Relaxed structures from a DFT study of Mg on C's site in C (Fd-3m)

They can include metastable forms and reference structures, such as a clean host or a free molecule. Learned potentials proposed many of the starting structures, and made any amorphous part.

A periodic cell (C255Mg, charge -1, net moment 1 μB), relaxed in DD-r2SCAN (17.3% exact exchange):
256
Lattice="-7.0916 7.0916 7.0916 7.0916 -7.0916 7.0916 7.0916 7.0916 -7.0916" pbc="T T T"
C 7.091 5.314 -5.315
C 5.314 7.088 -5.315
C 9.749 4.431 -4.431
C 7.978 6.193 -4.42
C 6.2 7.974 -4.424
C 4.419 9.752 -4.42
C 5.319 5.316 -3.545
C 8.862 5.313 -3.54
C 7.09 7.088 -3.541
C 5.314 8.864 -3.541
C 3.539 10.636 -3.54
C 9.75 2.66 -2.658
C 4.439 4.424 -2.664
C 7.979 4.429 -2.657
C 6.207 6.205 -2.657
C 4.431 7.981 -2.657
C 10.635 1.773 -1.772
C 5.323 3.544 -1.774
C 8.864 3.545 -1.773
Mg 1.786 3.56 -1.758
C 3.571 5.345 -1.769
C 7.093 5.318 -1.772
C 5.332 7.106 -1.772
C 3.544 8.867 -1.772
C 9.749 0.887 -0.887
C 4.439 2.654 -0.894
C 7.979 2.661 -0.889
C 11.519 2.658 -0.884
C 6.209 4.433 -0.885
C 9.749 4.43 -0.888
C 4.462 6.236 -0.884
C 2.659 7.983 -0.885
C 2.656 11.523 -0.888
C 0.884 13.293 -0.884
C 0.731 2.505 -0.712
C 2.86 4.635 -0.684
C 7.091 0.003 -0.004
C 1.741 1.736 0.038
C 5.319 1.773 -0.002
C 8.862 1.778 -0.005
C 12.396 1.767 0.008
C -0.038 3.515 0.038
C 3.571 3.549 0.027
C 7.093 3.547 0
C 10.635 3.545 0
C 1.775 5.345 0.027
C 5.331 5.324 0.006
C 8.865 5.314 -0.004
C 3.55 7.106 0.006
C 1.772 8.867 0
C 0.004 10.636 -0.005
C 3.54 10.639 -0.004
C 1.771 12.409 0
C -0.007 14.17 0.008
C 2.656 -0.891 0.889
C 9.747 -0.884 0.883
C 0.888 0.85 0.923
C 4.428 0.887 0.884
C 7.978 0.898 0.875
C 11.515 0.883 0.89
C -0.924 2.662 0.923
C 2.65 2.654 0.895
C 6.207 2.661 0.887
C 9.748 2.66 0.886
C 0.88 4.424 0.895
C 4.462 4.434 0.918
C 7.978 4.432 0.887
C 2.66 6.236 0.918
C 6.212 6.21 0.892
C 0.887 7.981 0.887
C 4.436 7.986 0.892
C -0.876 9.752 0.875
C 2.658 9.752 0.887
C 0.886 11.522 0.886
C -0.891 13.29 0.89
C 1.767 -0.021 1.793
C 5.314 0.003 1.77
C 8.858 0.02 1.753
C -0.009 1.765 1.788
C 3.542 1.773 1.775
C 7.09 1.778 1.769
C 10.632 1.773 1.777
C -1.795 3.541 1.793
C 1.77 3.544 1.779
C 5.332 3.546 1.788
C 8.863 3.546 1.773
C -0.001 5.316 1.775
C 3.55 5.324 1.787
C 7.095 5.319 1.777
C -1.771 7.088 1.77
C 1.772 7.106 1.788
C 5.322 7.096 1.778
C 0.003 8.864 1.769
C 3.545 8.869 1.777
C -1.754 10.633 1.753
C 1.772 10.637 1.773
C 7.979 -0.85 2.624
C -2.624 9.753 2.624
C 4.424 -0.883 2.657
C 11.52 -0.889 2.661
C 2.654 0.883 2.664
C 6.2 0.894 2.656
C 9.746 0.891 2.656
C 0.882 2.656 2.666
C 4.431 2.661 2.663
C 7.977 2.661 2.659
C -0.891 4.429 2.664
C 2.659 4.433 2.665
C 6.212 4.433 2.668
C 9.749 4.431 2.66
C -2.657 6.198 2.657
C 0.887 6.205 2.663
C 4.436 6.21 2.668
C -0.88 7.974 2.656
C 2.659 7.986 2.668
C 0.887 9.751 2.659
C -0.883 11.52 2.656
C 3.544 -3.545 3.547
C 7.066 -3.516 3.522
C 5.305 -1.766 3.54
C 8.833 -1.736 3.51
C 3.54 0.003 3.547
C 7.082 0.015 3.538
C 10.634 0.002 3.546
C 1.77 1.772 3.549
C 5.314 1.778 3.546
C 8.862 1.775 3.546
C -0.002 3.544 3.549
C 3.544 3.547 3.548
C 7.094 3.547 3.55
C -1.771 5.314 3.547
C 1.772 5.318 3.548
C -3.54 7.079 3.54
C 0.003 7.088 3.546
C -1.76 8.856 3.538
C 1.773 8.868 3.55
C -3.51 10.607 3.51
C 0.001 10.636 3.546
C 5.321 5.319 3.551
C 3.545 7.095 3.551
C 7.823 -2.485 4.279
C -4.259 9.597 4.278
C 6.205 -4.426 4.439
C 4.428 -2.657 4.431
C 2.657 -0.887 4.434
C 6.168 -0.85 4.435
C 9.741 -0.878 4.428
C 0.885 0.886 4.435
C 4.419 0.898 4.434
C 7.973 0.892 4.429
C -0.888 2.659 4.435
C 2.655 2.661 4.434
C 6.203 2.661 4.433
C 9.747 2.661 4.435
C -2.661 4.431 4.434
C 0.887 4.429 4.434
C 4.431 4.432 4.434
C 7.978 4.432 4.434
C -4.431 6.202 4.431
C -0.876 6.193 4.434
C 2.658 6.205 4.434
C 6.204 6.204 4.436
C -2.624 7.942 4.435
C 0.887 7.977 4.433
C 4.43 7.978 4.436
C -0.882 9.747 4.429
C 7.066 -5.343 5.349
C 5.316 -3.545 5.32
C 3.543 -1.773 5.318
C 7.054 -1.736 5.289
C 1.772 0 5.32
C 5.297 0.02 5.314
C 8.862 0.005 5.318
C 0.002 1.776 5.321
C 3.539 1.778 5.318
C 7.09 1.775 5.318
C -1.774 3.546 5.32
C 1.771 3.545 5.32
C 5.317 3.546 5.319
C 8.863 3.546 5.319
C -3.547 5.317 5.318
C 0.004 5.313 5.318
C 3.54 5.314 5.321
C 7.091 5.318 5.32
C -5.319 7.09 5.32
C -1.754 7.071 5.314
C 1.772 7.091 5.319
C 5.302 7.076 5.324
C -3.51 8.828 5.289
C 0.001 8.864 5.318
C 6.199 -2.662 6.203
C 0.887 -0.887 6.205
C 4.427 -0.884 6.203
C 7.972 -0.878 6.197
C -0.88 0.894 6.206
C 2.657 0.887 6.205
C 6.201 0.891 6.202
C -2.661 2.661 6.205
C 0.886 2.66 6.206
C 4.43 2.66 6.204
C 7.979 2.661 6.203
C -0.887 4.431 6.205
C 2.656 4.43 6.205
C 6.205 4.431 6.204
C -2.658 6.201 6.203
C 0.886 6.204 6.204
C 4.422 6.196 6.205
C 6.175 7.949 6.204
C -4.436 7.973 6.203
C -0.883 7.975 6.202
C 5.317 -1.776 7.09
C 0.003 0.003 7.093
C 3.544 -0.003 7.088
C 7.09 0.002 7.09
C -1.771 1.777 7.093
C 1.773 1.773 7.091
C 5.321 1.773 7.087
C -0.001 3.547 7.091
C 3.544 3.545 7.091
C -1.777 5.318 7.088
C 1.771 5.319 7.091
C 5.314 5.315 7.092
C -3.55 7.091 7.09
C 3.541 7.089 7.092
C 4.427 -2.662 7.981
C 2.657 -0.895 7.97
C 6.205 -0.889 7.976
C 0.888 0.886 7.977
C 4.434 0.883 7.971
C -0.888 2.662 7.977
C 2.66 2.658 7.975
C -2.669 4.431 7.97
C 0.884 4.434 7.975
C 4.433 4.43 7.975
C -0.891 6.208 7.971
C 1.776 -0.016 8.849
C -1.79 3.55 8.849
C 3.544 -1.777 8.862
C 0.003 1.777 8.868
C 3.552 1.767 8.852
C 1.772 3.547 8.864
C -3.551 5.318 8.862
C -0.007 5.326 8.852
C 3.542 5.316 8.864
C 2.656 0.858 9.723
C -0.916 4.431 9.723
C 2.656 4.43 9.747
C 0.888 -0.888 9.751
C -0.883 0.891 9.756
C -2.662 2.662 9.751
C 0.891 2.665 9.753
C 1.773 -1.774 10.638
C 0.003 0.003 10.642
C 1.801 1.749 10.614
C -1.771 1.777 10.642
C 0.891 0.888 11.53

A periodic cell (C255Mg, charge -2), relaxed in DD-r2SCAN (17.3% exact exchange):
256
Lattice="-7.0916 7.0916 7.0916 7.0916 -7.0916 7.0916 7.0916 7.0916 -7.0916" pbc="T T T"
C 7.093 5.32 -5.321
C 5.325 7.088 -5.315
C 4.435 6.201 -4.428
C 5.321 5.315 -3.542
C 3.548 7.088 -3.538
C 3.546 10.635 -3.542
C 9.78 2.689 -2.689
C 4.432 4.429 -2.655
C 8.007 4.463 -2.689
C 2.658 6.201 -2.654
C 6.207 6.204 -2.655
C 4.435 7.978 -2.654
C 2.658 9.75 -2.658
C 9.029 3.712 -1.938
C 10.638 1.776 -1.769
C 1.771 3.544 -1.77
C 5.316 3.543 -1.769
C 3.542 5.321 -1.77
C 7.094 5.321 -1.769
C 1.771 7.092 -1.771
C 5.316 7.095 -1.77
C 3.544 8.865 -1.771
C 2.657 0.887 -0.887
C 9.78 0.856 -0.856
C 0.885 2.659 -0.886
C 4.43 2.659 -0.886
Mg 7.977 2.659 -0.886
C 2.657 4.432 -0.885
C 6.173 4.463 -0.856
C 0.885 6.205 -0.886
C 4.412 6.224 -0.881
C 2.653 7.984 -0.885
C 0.885 9.751 -0.886
C 2.653 11.518 -0.887
C 0 0 0
C 1.771 1.775 -0.002
C 5.316 1.776 -0.003
C 3.541 3.547 0.002
C 10.638 3.542 -0.003
C 1.771 5.318 0
C 8.86 5.321 -0.003
C 5.284 5.352 -0.004
C 0 7.092 -0.001
C 3.534 7.103 -0.001
C 1.77 8.867 0
C 0.001 10.635 0
C 3.544 10.637 -0.001
C 1.771 12.41 -0.001
C 9.03 1.607 0.167
C 6.924 3.712 0.167
C 2.658 -0.883 0.882
C 0.887 0.892 0.881
C 4.432 0.89 0.883
C 8.007 0.856 0.917
C 11.536 0.88 0.894
C 9.78 2.629 0.918
C -0.886 2.658 0.887
C 2.657 2.661 0.887
C 6.174 2.689 0.917
C 0.884 4.427 0.881
C 4.418 4.439 0.894
C 7.947 4.463 0.918
C 2.654 6.209 0.887
C 6.197 6.218 0.894
C 0.884 7.978 0.886
C 4.427 7.983 0.887
C 2.658 9.752 0.886
C 0.886 11.524 0.886
C -0.883 13.293 0.887
C 7.093 -1.776 1.775
C 1.771 0.011 1.763
C 5.321 0.003 1.77
C 8.859 -0.033 1.807
C 0 1.774 1.773
C 3.542 1.775 1.775
C 7.094 1.776 1.775
C 10.67 1.778 1.807
C -1.771 3.543 1.775
C 1.771 3.545 1.773
C 5.284 3.541 1.807
C 8.86 3.542 1.775
C 0 5.308 1.762
C 3.538 5.322 1.777
C 7.095 5.352 1.807
C 1.769 7.09 1.77
C 5.314 7.099 1.777
C -0.003 8.863 1.77
C 3.546 8.867 1.771
C 1.773 10.639 1.77
C 0.89 -0.867 2.641
C 0.88 6.186 2.641
C -0.894 7.971 2.647
C 9.75 -2.664 2.664
C 4.435 -0.883 2.656
C 7.982 -0.906 2.679
C -0.883 0.886 2.664
C 2.658 0.891 2.656
C 6.207 0.89 2.659
C 9.756 0.88 2.673
C -2.641 2.654 2.679
C 0.885 2.659 2.66
C 4.412 2.664 2.679
C 7.977 2.659 2.661
C -0.888 4.428 2.656
C 2.654 4.432 2.664
C 6.197 4.439 2.673
C 9.746 4.429 2.659
C 4.427 6.209 2.664
C 2.655 7.982 2.661
C 0.885 9.751 2.659
C -0.884 11.52 2.661
C 7.092 -3.547 3.547
C 5.325 -1.77 3.543
C 1.767 -1.74 3.513
C 0.001 0.003 3.545
C 3.548 0.007 3.543
C 7.093 -0.002 3.549
C 1.771 1.774 3.547
C 5.316 1.775 3.549
C 8.865 1.771 3.55
C 0 3.545 3.547
C 7.089 3.547 3.55
C -1.777 5.312 3.543
C 1.769 5.316 3.545
C 8.861 5.32 3.549
C 0.004 7.058 3.513
C 3.541 7.095 3.55
C -1.807 8.869 3.513
C 1.768 8.868 3.544
C 0.002 10.634 3.544
C 8.862 -1.784 3.557
C -1.763 1.774 3.557
C 3.534 3.545 3.557
C 5.314 5.322 3.553
C 6.205 -4.431 4.433
C 9.749 -4.433 4.433
C 4.444 -2.653 4.426
C 7.978 -2.665 4.438
C 2.665 -0.874 4.426
C 6.209 -0.883 4.433
C 0.886 0.888 4.433
C 4.435 0.891 4.433
C 7.978 0.887 4.434
C -0.882 2.658 4.438
C 2.653 2.661 4.438
C 6.204 2.661 4.434
C -2.664 4.428 4.433
C 0.884 4.431 4.433
C 4.427 4.432 4.437
C 7.976 4.432 4.434
C -0.894 6.192 4.426
C 2.655 6.206 4.436
C 6.204 6.209 4.437
C 0.855 7.947 4.402
C -2.673 7.971 4.426
C 4.43 7.982 4.436
C -0.918 9.721 4.402
C -0.167 8.698 5.153
C 7.091 -5.317 5.321
C 5.321 -3.544 5.318
C 7.092 -1.773 5.32
C 3.578 -1.74 5.324
C 1.773 0.003 5.318
C 5.328 0.011 5.32
C 0.001 1.774 5.321
C 3.544 1.774 5.32
C 7.093 1.775 5.32
C -1.774 3.545 5.32
C 1.77 3.545 5.321
C 5.318 3.545 5.32
C 8.861 3.544 5.32
C -3.558 5.308 5.32
C -0.003 5.315 5.318
C 3.546 5.316 5.322
C 7.091 5.318 5.32
C -5.321 7.092 5.32
C -1.807 7.058 5.324
C 1.768 7.09 5.323
C 5.32 7.09 5.322
C -3.55 8.863 5.318
C 6.205 -6.205 6.207
C 4.432 -4.432 6.206
C 6.205 -2.66 6.205
C 2.689 -2.629 6.176
C 0.885 -0.885 6.206
C 4.45 -0.867 6.201
C -0.887 0.888 6.207
C 2.658 0.888 6.204
C 6.21 0.892 6.204
C -2.661 2.659 6.206
C 0.885 2.659 6.206
C 4.431 2.659 6.206
C -0.887 4.431 6.204
C 2.658 4.431 6.207
C 6.21 4.427 6.207
C -6.206 6.205 6.206
C -2.68 6.186 6.201
C 0.885 6.204 6.206
C 4.45 6.186 6.211
C -0.918 7.948 6.176
C 5.321 -5.32 7.094
C 7.091 -3.548 7.09
C 5.32 -1.771 7.09
C -0.003 0.003 7.094
C 3.546 0.003 7.09
C -1.774 1.774 7.091
C 1.77 1.774 7.09
C 5.318 1.774 7.091
C 0.001 3.545 7.09
C 3.544 3.545 7.091
C -1.776 5.316 7.09
C 1.773 5.315 7.094
C 5.328 5.308 7.091
C -3.55 7.09 7.09
C 0.002 7.09 7.089
C 3.578 7.058 7.087
C 4.43 -2.663 7.975
C 2.655 -0.887 7.975
C 6.204 -0.89 7.974
C 0.884 0.888 7.978
C 4.427 0.886 7.974
C -0.882 2.661 7.973
C 2.653 2.658 7.973
C 6.204 2.658 7.977
C -2.657 4.432 7.974
C 0.887 4.431 7.978
C 4.435 4.428 7.979
C -0.884 6.206 7.975
C 2.665 6.192 7.985
C 3.541 -1.776 8.862
C 1.769 0.003 8.867
C 5.314 -0.003 8.858
C 0 1.774 8.865
C 3.534 1.774 8.854
C -1.763 3.545 8.854
C 1.771 3.545 8.865
C 5.316 3.543 8.862
C -3.544 5.322 8.858
C 3.548 5.312 8.868
C 4.427 -0.89 9.748
C 2.654 0.886 9.748
C -2.641 2.664 9.732
C 4.412 2.654 9.732
C -4.427 4.439 9.739
C -0.883 4.432 9.748
C 0.88 -0.867 9.771
C -0.888 0.891 9.755
C 0.885 2.659 9.751
C 0 0.011 10.649
C 3.538 -0.003 10.635
C -1.771 1.775 10.636
C 1.771 1.774 10.638
C -3.514 3.541 10.605
C 3.542 3.543 10.636
C 2.654 -0.89 11.524
C 0.884 0.892 11.53

A periodic cell (C255Mg, net moment 2 μB), relaxed in r2SCAN:
256
Lattice="-7.1201 7.1201 7.1201 7.1201 -7.1201 7.1201 7.1201 7.1201 -7.1201" pbc="T T T"
C 7.107 5.347 -5.335
C 9.799 4.425 -4.419
C 6.225 4.452 -4.449
C 7.966 6.258 -4.407
C 6.213 8.017 -4.441
C 7.12 3.563 -3.561
C 5.333 5.343 -3.556
C 5.33 8.904 -3.555
C 10.684 3.528 -3.525
C 7.079 7.12 -3.52
C 6.232 2.673 -2.673
C 9.79 2.656 -2.654
C 4.448 4.454 -2.672
C 8.008 4.452 -2.666
C 2.669 6.23 -2.669
C 4.444 8.01 -2.665
C 6.207 6.234 -2.648
C 7.128 1.784 -1.784
C 10.68 1.772 -1.771
C 1.782 3.561 -1.78
C 5.342 3.567 -1.783
C 8.901 3.559 -1.775
C 3.557 5.341 -1.778
C 7.115 5.343 -1.774
C 1.779 7.118 -1.779
C 5.326 7.12 -1.767
C 3.556 8.897 -1.78
C 9.79 0.886 -0.886
C 13.348 0.888 -0.887
C 0.892 2.667 -0.886
C 4.456 2.681 -0.896
C 8.013 2.673 -0.889
C 11.569 2.667 -0.885
C 2.67 4.45 -0.889
C 6.231 4.454 -0.888
C 0.893 6.229 -0.886
C 4.443 6.231 -0.883
C 2.668 8.008 -0.889
C 6.225 8.01 -0.884
C 4.448 9.79 -0.889
C 2.659 11.545 -0.92
C 1.585 12.267 -0.194
C 7.126 0.003 -0.003
C 10.678 -0.001 0.002
C 14.231 0 0.007
C 1.784 1.78 0.006
C 5.371 1.809 -0.001
C 8.901 1.78 0.001
C 12.456 1.781 0.004
C -0.001 3.561 0.004
C 3.561 3.562 -0.001
C 7.128 3.569 0.001
C 1.78 5.34 0.002
C 5.338 5.341 0.002
C -0.001 7.118 0
C 3.556 7.118 0.003
C 7.118 7.12 0.003
C 1.777 8.895 -0.002
C 5.34 8.897 0.003
C 3.556 10.672 0.003
C 6.236 -0.889 0.889
C 9.789 -0.889 0.89
C 13.342 -0.889 0.892
C 0.859 0.915 0.917
C 4.479 0.915 0.864
C 8.012 0.89 0.889
C 11.566 0.89 0.892
C 2.669 2.67 0.89
C 6.245 2.685 0.886
C 9.789 2.67 0.89
C 0.889 4.45 0.891
C 4.448 4.45 0.889
C 8.013 4.454 0.889
C -0.891 6.23 0.89
C 2.669 6.23 0.89
C 6.228 6.23 0.891
C 0.889 8.008 0.889
C 4.449 8.008 0.892
C 2.669 9.785 0.89
C 0.858 11.545 0.88
C 7.125 -1.781 1.782
C 10.677 -1.778 1.779
C 5.347 0 1.773
C 8.9 -0.001 1.779
C 12.452 0.003 1.784
C -0.033 1.809 1.782
C 3.554 1.78 1.775
C 7.122 1.781 1.777
C 10.677 1.78 1.78
C 1.777 3.562 1.782
C 5.339 3.561 1.777
C 8.899 3.56 1.778
C 0 5.341 1.779
C 3.557 5.34 1.779
C 7.119 5.34 1.779
C 1.781 7.118 1.778
C 5.339 7.118 1.78
C -0.002 8.897 1.777
C 3.561 8.895 1.783
C 1.781 10.672 1.778
C 3.753 -1.973 1.974
C 1.608 0.145 1.951
C 6.244 -2.676 2.678
C 9.79 -2.666 2.666
C 4.476 -0.899 2.697
C 8.012 -0.891 2.671
C 11.566 -0.889 2.672
C 2.642 0.915 2.7
C 6.23 0.888 2.668
C 9.788 0.886 2.667
C 0.882 2.681 2.677
C 4.445 2.667 2.667
C 8.009 2.667 2.666
C 11.565 2.673 2.67
C 6.225 4.449 2.666
C -0.893 4.454 2.669
C 2.668 4.45 2.67
C 9.788 4.45 2.668
C 0.895 6.231 2.664
C 4.445 6.229 2.667
C 8.009 6.229 2.668
C -0.887 8.01 2.665
C 2.67 8.008 2.67
C 6.232 8.006 2.67
C 0.889 9.79 2.67
C 4.456 9.776 2.678
C 0.011 7.12 3.548
C 7.128 -3.565 3.566
C 10.678 -3.551 3.552
C 1.775 -1.773 3.573
C 5.372 -1.784 3.593
C 8.901 -1.78 3.561
C 3.552 0 3.569
C 7.122 -0.002 3.561
C 10.676 0 3.561
C 1.777 1.809 3.592
C 5.335 1.777 3.557
C 8.898 1.772 3.552
C -0.004 3.567 3.564
C 3.556 3.561 3.561
C 7.114 3.555 3.551
C 10.677 3.559 3.556
C -1.777 5.343 3.555
C 1.78 5.341 3.559
C 5.33 5.339 3.552
C 8.898 5.339 3.554
C 3.559 7.118 3.56
C 7.118 7.118 3.557
C -1.777 8.904 3.552
C 1.782 8.897 3.561
C 5.344 8.892 3.565
C 9.793 -4.435 4.434
C 8.009 0.886 4.447
C 6.225 2.666 4.446
C 9.788 2.656 4.435
C 4.444 4.449 4.447
C 8.002 4.444 4.435
C -2.671 4.452 4.447
C -0.87 6.234 4.429
C 2.669 6.23 4.45
C 6.214 6.229 4.435
C -2.662 8.017 4.435
C 0.894 8.01 4.446
C 6.233 -4.454 4.455
C 4.456 -2.676 4.466
C 8.014 -2.671 4.454
C 2.667 -0.889 4.457
C 6.244 -0.891 4.465
C 0.88 0.897 4.466
C 4.447 0.888 4.452
C -0.894 2.673 4.454
C 2.664 2.685 4.466
C 0.89 4.454 4.453
C 4.449 8.006 4.454
C 7.123 -5.343 5.344
C 5.344 -3.565 5.35
C 3.56 -1.781 5.347
C 7.128 -1.781 5.349
C 1.775 0.003 5.347
C 5.339 -0.002 5.344
C -0.006 1.784 5.349
C 3.555 1.781 5.344
C 7.114 1.772 5.335
C 8.894 3.528 5.306
C -1.782 3.563 5.342
C 1.779 3.569 5.349
C 5.33 3.555 5.335
C -3.557 5.347 5.328
C 0.005 5.343 5.336
C 3.557 5.34 5.34
C 7.086 5.336 5.308
C -1.741 7.12 5.3
C 1.781 7.12 5.34
C 5.336 7.118 5.34
C -3.56 8.929 5.308
C 2.67 -2.67 6.233
C 6.233 -2.671 6.235
C 0.888 -0.889 6.234
C 4.449 -0.891 6.233
C 2.668 0.89 6.233
C 6.226 0.886 6.231
C 0.889 2.673 6.235
C 4.444 2.667 6.23
C 8.002 2.656 6.223
C 6.213 4.444 6.223
C -0.888 4.452 6.23
C 2.668 4.454 6.234
C 0.892 6.231 6.229
C 4.446 6.229 6.23
C 7.982 6.221 6.203
C -2.629 6.258 6.188
C -4.425 8.035 6.201
C -0.875 8.017 6.221
C -3.391 7.265 6.95
C 3.558 -3.56 7.122
C 1.78 -1.778 7.122
C 5.339 -1.78 7.122
C 3.557 -0.001 7.122
C 1.779 1.78 7.122
C 5.33 1.772 7.12
C 7.084 3.528 7.115
C 0.003 3.559 7.122
C 3.557 3.56 7.121
C -1.769 5.347 7.116
C 1.781 5.342 7.122
C 5.332 5.339 7.119
C 6.213 -4.435 8.015
C 4.445 -2.666 8.012
C 2.669 -0.889 8.011
C 0.892 0.886 8.011
C 4.445 0.886 8.01
C -0.876 2.656 8.012
C 2.669 2.67 8.01
C 6.213 2.656 8.009
C -2.641 4.425 8.02
C 0.892 4.45 8.011
C 4.446 4.45 8.01
Mg -4.451 6.204 8.011
C 5.33 -3.551 8.9
C 3.558 -1.778 8.899
C 1.78 -0.001 8.899
C 5.34 0 8.898
C 0.008 1.772 8.901
C 3.559 1.78 8.899
C -1.747 3.528 8.906
C 1.781 3.56 8.9
C 5.334 3.559 8.899
C 4.45 -0.889 9.787
C 2.67 0.89 9.788
C 0.894 2.667 9.791
C 4.449 2.673 9.786
C 3.562 0.003 10.674
C 1.782 1.781 10.677
C 2.67 -0.889 11.564
C 0.891 0.888 11.569
C 1.786 0 12.452
